Relaxed structures from a DFT study of interstitial H at the threading screw (c-type) dislocation in GaN (P63mc)

They can include metastable forms and reference structures, such as a clean host or a free molecule. Learned potentials proposed many of the starting structures, and made any amorphous part.

The defect in the dipole's cell (Ga336HN336, charge +1), relaxed in r2SCAN:
673
Lattice="17.5781 -19.2567 2.5678 20.6375 19.2567 -2.5087 0 0 10.3674" pbc="T T T"
N 15.376 13.305 -1.385
N 16.964 10.538 -1.337
N 23.312 10.564 -1.305
N 24.895 13.329 -1.293
N 20.137 10.554 -1.243
N 18.543 13.316 -1.184
N 21.72 13.325 -1.159
N 23.291 16.093 -0.989
Ga 13.749 8.696 -0.917
Ga 26.52 8.731 -0.891
N 20.113 16.084 -0.941
Ga 15.345 11.45 -0.797
Ga 15.343 5.949 -0.661
Ga 24.916 5.993 -0.682
Ga 16.94 8.702 -0.684
Ga 23.327 8.73 -0.67
Ga 24.925 11.477 -0.734
Ga 20.134 8.718 -0.599
Ga 18.535 11.459 -0.617
Ga 21.731 11.47 -0.597
Ga 16.934 14.206 -0.565
Ga 18.539 5.964 -0.512
Ga 21.729 5.98 -0.516
Ga 20.128 14.211 -0.456
Ga 23.322 14.221 -0.509
Ga 23.316 3.246 -0.352
N 4.25 3.241 -0.25
Ga 16.95 3.213 -0.33
Ga 20.138 3.226 -0.282
Ga 18.521 16.953 -0.228
Ga 21.707 16.964 -0.22
Ga 12.197 0.461 0.017
Ga 15.382 0.467 -0.012
Ga 18.562 0.471 0
Ga 21.727 0.484 0.008
Ga 24.859 0.518 -0.019
N 32.823 3.219 0.021
N 7.496 3.23 0.057
N 9.263 0.388 0.232
Ga 2.636 2.288 0.234
Ga 23.375 -2.265 0.377
Ga 5.83 2.287 0.352
Ga 34.47 2.26 0.402
N 28.247 -3.168 0.498
Ga 13.824 -2.283 0.478
N 9.053 5.951 0.5
N 31.231 5.962 0.481
Ga 26.548 -2.243 0.61
Ga 31.281 2.299 0.703
N 29.588 3.203 0.66
N 10.62 8.706 0.695
N 29.656 8.729 0.735
Ga 24.973 -5.022 0.783
N 8.947 -3.146 0.773
N 10.74 3.214 0.805
N 7.429 -5.926 0.917
Ga 12.243 -5.022 0.905
Ga 10.633 -2.243 0.935
H 30.078 0.072 0.929
Ga 9.052 2.384 0.87
Ga 7.395 5.031 0.871
Ga 32.881 5.035 0.86
N 28.064 5.964 0.928
N 12.222 5.946 0.969
N 13.792 8.7 1.038
Ga 10.65 -7.768 1.139
Ga 26.565 -7.787 1.081
Ga 8.986 7.778 1.148
N 26.485 8.731 1.065
Ga 28.143 -5.01 1.192
N 31.363 -3.16 1.171
N 15.387 11.448 1.156
N 24.899 11.496 1.221
N 5.813 -3.164 1.314
N 26.492 3.178 1.328
Ga 29.71 5.033 1.317
N 15.371 5.922 1.296
N 24.901 5.957 1.273
N 16.962 8.69 1.27
N 23.313 8.722 1.284
N 18.551 11.466 1.337
Ga 29.737 -7.795 1.448
Ga 9.063 -4.983 1.36
N 13.8 3.137 1.435
Ga 10.583 5.023 1.388
N 18.551 5.935 1.443
N 21.729 5.948 1.438
N 20.137 8.708 1.354
N 21.724 11.481 1.356
N 16.974 14.226 1.389
N 23.308 14.252 1.446
Ga 7.477 -7.769 1.496
N 34.513 -3.167 1.532
Ga 12.163 7.785 1.536
Ga 28.114 7.807 1.543
N 20.136 14.237 1.498
Ga 29.716 -2.257 1.572
N 16.971 3.166 1.627
N 23.331 3.183 1.605
Ga 13.756 10.534 1.648
Ga 31.323 -5.047 1.689
N 7.162 -0.371 1.661
N 28.213 0.365 1.65
N 20.152 3.18 1.674
Ga 26.523 10.568 1.713
N 18.548 16.993 1.725
N 21.713 17.002 1.734
Ga 5.876 -5.03 1.783
N 4.164 -0.391 1.806
N 29.585 -0.225 1.786
Ga 28.122 2.309 1.825
Ga 26.525 5.062 1.81
Ga 15.346 7.781 1.838
Ga 24.928 7.814 1.844
Ga 15.367 13.258 1.847
Ga 7.397 -2.252 1.886
N 1.024 -0.41 1.859
N 32.866 -0.37 1.896
N 36.068 -0.413 1.934
N 15.413 0.395 1.944
N 24.98 0.414 1.945
Ga 13.751 5.026 1.865
Ga 16.949 10.527 1.893
Ga 23.333 10.561 1.925
Ga 24.93 13.319 1.935
N 12.25 0.29 1.972
N 18.588 0.418 1.956
N 21.774 0.426 1.966
Ga 18.543 7.791 1.995
Ga 21.736 7.806 1.998
Ga 20.14 10.546 1.987
Ga 18.544 13.284 2.045
Ga 12.23 2.219 2.051
Ga 16.948 5.041 2.094
Ga 23.334 5.062 2.078
Ga 21.735 13.301 2.07
Ga 4.251 -2.28 2.188
Ga 32.908 -2.294 2.171
N 2.621 2.351 2.19
Ga 20.142 5.052 2.158
Ga 23.325 16.056 2.238
N 15.398 -16.032 2.316
N 18.611 -16.023 2.255
N 17.016 -2.337 2.274
N 20.208 -2.326 2.257
N 23.412 -2.322 2.336
Ga 8.806 0.343 2.307
Ga 15.379 2.287 2.314
Ga 24.934 2.318 2.272
N 5.806 2.38 2.301
Ga 20.133 16.039 2.287
N 13.836 -2.362 2.429
Ga 18.561 2.3 2.392
Ga 21.747 2.31 2.389
N 34.446 2.341 2.362
N 17.003 -13.29 2.506
N 20.213 -13.284 2.511
N 18.614 -5.071 2.481
N 21.813 -5.063 2.53
N 18.609 -10.549 2.605
N 17.011 -7.813 2.628
N 20.214 -7.807 2.614
N 15.418 -5.081 2.581
N 26.642 -2.345 2.59
Ga 2.605 0.462 2.592
Ga 5.719 0.474 2.583
N 13.795 -13.289 2.659
N 23.427 -13.288 2.69
N 15.405 -10.552 2.684
N 21.817 -10.545 2.682
N 25.011 -5.051 2.739
Ga 13.845 -0.46 2.749
Ga 17.003 -0.454 2.695
Ga 20.178 -0.445 2.698
Ga 23.363 -0.433 2.722
Ga 26.557 -0.444 2.735
Ga 34.502 0.443 2.706
Ga 37.664 0.453 2.675
N 31.243 2.406 2.677
Ga 17.022 -16.975 2.81
N 13.812 -7.817 2.793
N 23.415 -7.8 2.753
Ga 31.448 0.553 2.822
N 8.966 2.27 2.826
N 7.424 5.061 2.824
N 32.85 5.08 2.815
N 12.2 -10.54 2.911
N 25.018 -10.548 2.915
N 12.231 -5.092 2.857
N 10.678 -2.422 2.895
N 26.605 -7.792 3.037
Ga 18.613 -3.202 2.974
Ga 21.798 -3.191 3.01
Ga 4.206 3.213 2.976
Ga 15.423 -14.226 3.132
Ga 18.611 -14.22 3.062
Ga 21.796 -14.22 3.147
N 10.609 -7.772 3.096
Ga 15.442 -3.21 3.063
Ga 10.717 -0.535 3.104
N 9.033 7.768 3.106
Ga 17.018 -11.47 3.238
Ga 20.204 -11.465 3.239
Ga 17.027 -5.961 3.201
Ga 20.207 -5.952 3.179
N 28.208 -5.043 3.151
Ga 24.991 -3.172 3.185
Ga 32.894 3.214 3.249
Ga 15.431 -8.718 3.341
Ga 18.614 -8.712 3.255
Ga 21.797 -8.708 3.321
Ga 23.388 -5.945 3.309
N 9.009 -4.992 3.321
Ga 7.38 3.18 3.269
N 29.637 5.033 3.277
Ga 13.831 -11.464 3.39
Ga 23.386 -11.467 3.401
N 29.785 -7.793 3.405
Ga 13.853 -5.974 3.381
Ga 12.301 -3.24 3.361
N 10.628 4.971 3.35
Ga 24.975 -8.711 3.536
N 7.433 -7.755 3.453
N 29.921 -2.387 3.515
N 12.205 7.753 3.493
N 28.069 7.796 3.499
Ga 12.239 -8.703 3.569
Ga 26.558 -5.948 3.606
N 31.408 -5.071 3.639
N 13.791 10.529 3.604
Ga 10.651 -11.463 3.683
Ga 10.655 -5.933 3.724
N 5.844 -4.981 3.741
Ga 28.189 -3.219 3.717
Ga 8.98 5.924 3.724
Ga 31.292 5.952 3.708
N 26.488 10.565 3.669
N 7.428 -2.172 3.845
N 27.96 2.268 3.774
N 13.797 4.986 3.823
N 26.463 5.046 3.765
N 15.377 7.764 3.794
N 24.896 7.804 3.798
N 16.966 10.536 3.846
N 15.379 13.3 3.799
Ga 9.064 -8.692 3.9
Ga 28.15 -8.715 3.87
Ga 29.631 3.223 3.894
N 18.553 7.78 3.948
Ga 10.572 8.696 3.922
N 20.138 10.553 3.941
N 23.312 10.563 3.879
N 24.895 13.329 3.891
Ga 29.746 -5.971 4.04
Ga 9.08 -3.165 3.977
N 12.243 2.176 3.995
Ga 10.566 3.137 3.997
N 16.967 5.012 4.048
N 23.306 5.039 4.03
N 21.725 7.795 3.95
Ga 29.703 8.724 3.962
N 18.545 13.314 3.999
N 21.721 13.324 4.025
Ga 7.478 -5.929 4.144
N 32.991 -2.262 4.12
N 4.254 -2.233 4.144
N 20.14 5.027 4.111
N 24.874 2.283 4.223
Ga 12.154 5.93 4.197
Ga 28.105 5.979 4.158
N 20.115 16.084 4.243
N 23.292 16.093 4.195
N 15.383 2.247 4.267
N 18.559 2.265 4.346
N 21.728 2.275 4.343
Ga 13.749 8.695 4.267
Ga 26.52 8.731 4.294
Ga 31.392 -3.3 4.399
Ga 29.828 -0.701 4.42
Ga 15.346 11.447 4.387
Ga 5.897 -3.176 4.539
N 2.647 0.502 4.544
N 5.85 0.536 4.516
Ga 15.343 5.948 4.523
Ga 24.917 5.992 4.502
Ga 16.941 8.701 4.5
Ga 23.327 8.729 4.514
Ga 24.925 11.477 4.45
N 16.978 -0.491 4.65
N 37.68 0.492 4.629
Ga 26.495 3.265 4.558
Ga 20.134 8.717 4.584
Ga 18.536 11.457 4.567
Ga 21.731 11.47 4.587
Ga 16.937 14.202 4.62
N 13.777 -0.509 4.705
N 20.16 -0.482 4.651
N 23.319 -0.479 4.674
N 26.42 -0.471 4.689
N 31.367 0.415 4.731
N 34.514 0.485 4.66
Ga 13.743 3.199 4.657
Ga 18.539 5.963 4.672
Ga 21.73 5.979 4.667
Ga 20.129 14.211 4.729
Ga 23.323 14.221 4.675
N 17.007 -16.918 4.766
Ga 34.531 -3.238 4.758
Ga 23.32 3.245 4.833
N 18.601 -3.227 4.929
Ga 7.508 -0.403 4.9
Ga 28.001 0.557 4.858
N 4.251 3.241 4.933
Ga 16.951 3.212 4.853
Ga 20.14 3.225 4.901
N 18.606 -14.175 5.016
N 15.393 -3.233 5.019
N 21.807 -3.222 4.966
Ga 4.262 -0.449 5.04
Ga 18.522 16.952 4.956
Ga 21.708 16.963 4.964
N 15.406 -14.181 5.087
N 21.803 -14.166 5.1
N 20.213 -5.963 5.133
N 25.02 -3.215 5.145
Ga 1.066 -0.462 5.088
Ga 32.957 -0.525 5.132
N 10.465 -0.406 5.085
N 17.007 -11.443 5.192
N 20.21 -11.438 5.192
N 18.611 -8.703 5.208
N 17.006 -5.967 5.155
Ga 36.107 -0.478 5.162
Ga 12.197 0.461 5.201
Ga 15.383 0.467 5.172
Ga 18.566 0.47 5.184
Ga 21.736 0.483 5.191
Ga 24.881 0.515 5.158
N 7.497 3.23 5.24
N 32.824 3.217 5.207
N 13.805 -11.442 5.345
N 15.405 -8.705 5.294
N 21.816 -8.703 5.275
N 13.796 -5.963 5.337
N 23.421 -5.962 5.265
N 12.167 -3.206 5.324
N 23.412 -11.448 5.355
N 9.264 0.388 5.416
Ga 2.638 2.288 5.418
Ga 15.427 -16.057 5.543
Ga 18.608 -16.049 5.483
N 12.199 -8.702 5.526
N 25.017 -8.717 5.493
Ga 17.006 -2.284 5.503
Ga 20.193 -2.279 5.484
Ga 5.831 2.286 5.536
N 10.608 -11.463 5.64
N 26.619 -5.958 5.564
Ga 23.378 -2.264 5.562
Ga 34.476 2.264 5.588
Ga 17.017 -13.3 5.735
Ga 20.198 -13.295 5.74
N 10.59 -5.935 5.683
Ga 18.61 -5.035 5.711
N 28.248 -3.182 5.67
Ga 13.824 -2.283 5.662
N 9.053 5.95 5.684
N 31.231 5.961 5.666
Ga 18.61 -10.543 5.836
N 28.198 -8.727 5.827
Ga 20.204 -7.787 5.844
Ga 15.425 -5.038 5.811
Ga 21.796 -5.03 5.759
Ga 26.559 -2.246 5.796
N 29.589 3.2 5.838
Ga 13.84 -13.295 5.887
Ga 23.379 -13.302 5.916
Ga 15.427 -10.544 5.915
Ga 21.795 -10.543 5.911
N 9.02 -8.699 5.856
Ga 17.019 -7.79 5.858
Ga 31.276 2.28 5.88
N 10.62 8.704 5.878
N 29.657 8.729 5.919
Ga 13.833 -7.789 6.024
Ga 23.389 -7.788 5.982
N 29.791 -5.955 5.997
Ga 24.976 -5.021 5.966
N 8.947 -3.146 5.957
N 10.74 3.214 5.988
Ga 32.88 5.031 6.045
Ga 24.979 -10.556 6.142
Ga 12.24 -10.541 6.138
N 7.429 -5.925 6.101
Ga 12.243 -5.022 6.089
Ga 10.633 -2.243 6.118
Ga 9.052 2.384 6.054
Ga 7.395 5.031 6.054
N 28.067 5.961 6.113
N 12.222 5.945 6.153
N 13.792 8.698 6.222
N 26.486 8.73 6.249
Ga 10.65 -7.768 6.323
Ga 26.565 -7.789 6.264
N 31.381 -3.174 6.336
Ga 8.986 7.777 6.332
N 15.389 11.443 6.34
Ga 28.142 -5.019 6.375
N 24.899 11.496 6.405
Ga 9.063 -4.983 6.544
N 5.813 -3.164 6.498
N 26.498 3.172 6.514
Ga 29.712 5.025 6.502
N 15.372 5.921 6.48
N 24.903 5.955 6.456
N 16.963 8.689 6.454
N 20.137 8.708 6.538
N 23.313 8.721 6.468
N 18.552 11.465 6.521
N 21.724 11.481 6.54
Ga 29.738 -7.798 6.632
N 13.8 3.137 6.619
Ga 10.583 5.023 6.572
N 18.551 5.934 6.627
N 21.729 5.948 6.622
N 16.973 14.225 6.573
N 23.307 14.253 6.63
Ga 7.477 -7.769 6.68
N 34.518 -3.172 6.716
Ga 29.718 -2.277 6.738
Ga 12.163 7.784 6.719
Ga 28.115 7.806 6.727
N 20.135 14.237 6.682
N 7.163 -0.371 6.845
N 16.972 3.166 6.81
N 23.332 3.183 6.789
Ga 13.756 10.532 6.832
Ga 31.328 -5.049 6.875
N 28.236 0.353 6.87
N 20.152 3.18 6.857
Ga 26.523 10.567 6.897
N 18.541 16.992 6.909
N 21.71 17.002 6.918
Ga 5.877 -5.03 6.967
N 1.025 -0.41 7.043
N 4.165 -0.391 6.99
Ga 28.124 2.291 7.017
Ga 13.751 5.026 7.049
Ga 26.527 5.058 6.993
Ga 15.346 7.78 7.022
Ga 24.929 7.813 7.027
Ga 15.368 13.254 7.029
Ga 7.397 -2.252 7.07
N 32.894 -0.389 7.091
N 36.073 -0.414 7.12
N 15.413 0.394 7.128
N 18.587 0.418 7.139
N 21.772 0.425 7.148
N 24.97 0.411 7.121
Ga 16.95 10.525 7.077
Ga 23.333 10.561 7.108
Ga 24.929 13.319 7.119
N 29.533 -0.297 7.151
N 12.25 0.289 7.156
Ga 12.229 2.218 7.234
Ga 18.543 7.79 7.179
Ga 21.737 7.806 7.181
Ga 20.14 10.546 7.171
Ga 18.543 13.285 7.229
Ga 16.948 5.041 7.278
Ga 20.143 5.052 7.342
Ga 23.334 5.061 7.261
Ga 21.734 13.302 7.254
N 18.613 -16.022 7.438
Ga 4.251 -2.279 7.372
N 20.208 -2.326 7.44
Ga 32.906 -2.312 7.362
N 2.622 2.351 7.374
Ga 23.323 16.057 7.422
N 15.403 -16.028 7.5
N 17.016 -2.337 7.458
N 23.411 -2.324 7.521
Ga 8.806 0.344 7.491
Ga 15.379 2.287 7.497
Ga 24.933 2.313 7.454
N 34.45 2.337 7.547
N 5.807 2.38 7.485
Ga 20.129 16.04 7.471
N 13.836 -2.362 7.613
Ga 18.561 2.3 7.576
Ga 21.746 2.309 7.573
N 17.004 -13.289 7.689
N 20.214 -13.284 7.694
N 18.613 -5.071 7.665
N 21.811 -5.064 7.714
N 13.795 -13.29 7.844
N 18.609 -10.549 7.789
N 17.011 -7.813 7.812
N 20.213 -7.807 7.798
N 15.418 -5.081 7.764
N 26.642 -2.353 7.774
Ga 2.606 0.462 7.776
Ga 5.719 0.474 7.767
N 23.427 -13.289 7.873
N 15.404 -10.552 7.868
N 21.816 -10.546 7.866
N 23.414 -7.802 7.937
N 25.007 -5.054 7.921
Ga 13.844 -0.46 7.932
Ga 17.003 -0.454 7.879
Ga 20.177 -0.446 7.881
Ga 23.359 -0.434 7.906
Ga 26.548 -0.444 7.91
Ga 34.502 0.439 7.898
Ga 31.397 0.534 7.903
Ga 37.665 0.452 7.861
N 31.245 2.406 7.854
Ga 17.025 -16.973 7.994
N 13.812 -7.817 7.977
N 12.231 -5.092 8.041
N 8.966 2.271 8.01
N 7.424 5.061 8.008
N 32.851 5.076 8
N 25.017 -10.551 8.098
N 12.2 -10.54 8.095
N 10.678 -2.422 8.078
Ga 18.612 -14.22 8.246
N 26.601 -7.801 8.22
Ga 15.442 -3.211 8.246
Ga 18.613 -3.202 8.157
Ga 21.797 -3.192 8.193
Ga 4.206 3.213 8.16
Ga 15.424 -14.224 8.316
Ga 21.796 -14.22 8.33
N 10.609 -7.772 8.28
N 28.195 -5.071 8.334
Ga 10.717 -0.535 8.288
N 9.032 7.768 8.29
Ga 17.019 -11.469 8.422
Ga 20.203 -11.465 8.423
Ga 18.614 -8.712 8.438
Ga 17.026 -5.961 8.384
Ga 20.206 -5.953 8.363
Ga 24.989 -3.174 8.367
Ga 32.89 3.203 8.427
Ga 15.431 -8.718 8.524
Ga 21.796 -8.709 8.505
Ga 23.385 -5.946 8.492
N 9.009 -4.992 8.505
Ga 12.301 -3.24 8.544
Ga 7.38 3.18 8.453
N 10.628 4.972 8.534
N 29.636 5.025 8.463
Ga 13.831 -11.465 8.574
Ga 23.385 -11.469 8.585
N 7.433 -7.755 8.637
N 29.785 -7.8 8.588
Ga 13.852 -5.974 8.564
Ga 24.972 -8.716 8.721
N 29.905 -2.502 8.663
N 12.205 7.753 8.677
N 28.069 7.794 8.683
Ga 12.239 -8.703 8.753
Ga 26.548 -5.961 8.791
N 31.41 -5.082 8.826
N 13.79 10.53 8.788
Ga 10.651 -11.464 8.867
Ga 10.655 -5.933 8.907
N 5.844 -4.98 8.925
Ga 28.167 -3.254 8.902
N 26.46 5.048 8.947
Ga 8.98 5.925 8.908
Ga 31.292 5.948 8.889
N 26.488 10.564 8.852
N 7.428 -2.171 9.029
N 27.953 2.268 8.974
N 13.796 4.986 9.007
N 15.377 7.765 8.977
N 24.895 7.805 8.982
Ga 9.064 -8.693 9.083
Ga 28.148 -8.718 9.053
Ga 29.634 3.209 9.076
N 18.552 7.781 9.132
N 21.724 7.796 9.134
Ga 10.572 8.696 9.106
Ga 29.703 8.722 9.146
Ga 29.746 -5.977 9.222
Ga 9.079 -3.165 9.161
Ga 29.651 -0.706 9.182
N 12.242 2.176 9.179
Ga 10.566 3.137 9.181
N 16.966 5.013 9.232
N 23.304 5.04 9.214
Ga 7.478 -5.929 9.328
N 32.973 -2.276 9.309
N 4.253 -2.233 9.328
N 20.139 5.028 9.295
Ga 28.105 5.976 9.34
N 24.869 2.282 9.405
Ga 12.154 5.93 9.38
N 15.383 2.247 9.451
N 18.557 2.265 9.53
N 21.724 2.276 9.526
Ga 31.376 -3.308 9.598
Ga 5.896 -3.175 9.723
N 2.643 0.501 9.729
N 5.848 0.536 9.7
Ga 26.488 3.269 9.741
N 16.976 -0.491 9.834
N 20.154 -0.483 9.835
N 37.668 0.49 9.815
Ga 13.742 3.199 9.841
Ga 34.522 -3.236 9.941
N 13.776 -0.509 9.889
N 23.303 -0.479 9.859
N 26.367 -0.49 9.87
N 31.264 0.37 9.857
N 34.482 0.476 9.851
N 17.009 -16.919 9.95
Ga 27.951 0.529 10.028
N 18.599 -3.227 10.112
N 21.804 -3.223 10.15
Ga 7.507 -0.403 10.083
N 18.606 -14.175 10.2
N 15.392 -3.233 10.203
Ga 4.259 -0.449 10.224
N 15.407 -14.182 10.271
N 21.803 -14.166 10.284
N 17.006 -5.968 10.338
N 20.212 -5.964 10.317
N 25.015 -3.221 10.329
Ga 1.059 -0.462 10.271
Ga 32.882 -0.511 10.281
Ga 36.087 -0.479 10.344
N 10.464 -0.406 10.268
N 17.007 -11.443 10.375
N 20.21 -11.438 10.376
N 18.61 -8.704 10.392
N 23.419 -5.964 10.449
N 13.805 -11.443 10.528
N 23.412 -11.448 10.539
N 15.405 -8.705 10.478
N 21.816 -8.704 10.459
N 13.796 -5.964 10.521
N 12.166 -3.207 10.508
Ga 15.427 -16.058 10.726
Ga 18.608 -16.049 10.667
N 12.199 -8.703 10.709
N 25.017 -8.716 10.677
Ga 17.005 -2.284 10.687
Ga 20.191 -2.279 10.668
N 10.608 -11.466 10.824
N 26.619 -5.956 10.751
Ga 17.017 -13.3 10.919
Ga 20.198 -13.295 10.924
N 10.59 -5.935 10.867
Ga 18.609 -5.035 10.895
Ga 21.795 -5.03 10.943
Ga 18.609 -10.543 11.019
N 9.02 -8.7 11.04
N 28.198 -8.726 11.011
Ga 17.019 -7.79 11.042
Ga 20.204 -7.788 11.028
Ga 15.425 -5.038 10.995
Ga 13.839 -13.297 11.07
Ga 23.379 -13.302 11.1
Ga 15.426 -10.545 11.098
Ga 21.794 -10.543 11.095
Ga 13.833 -7.79 11.207
Ga 23.389 -7.788 11.166
N 29.788 -5.953 11.179
Ga 24.979 -10.555 11.326
Ga 12.24 -10.543 11.322
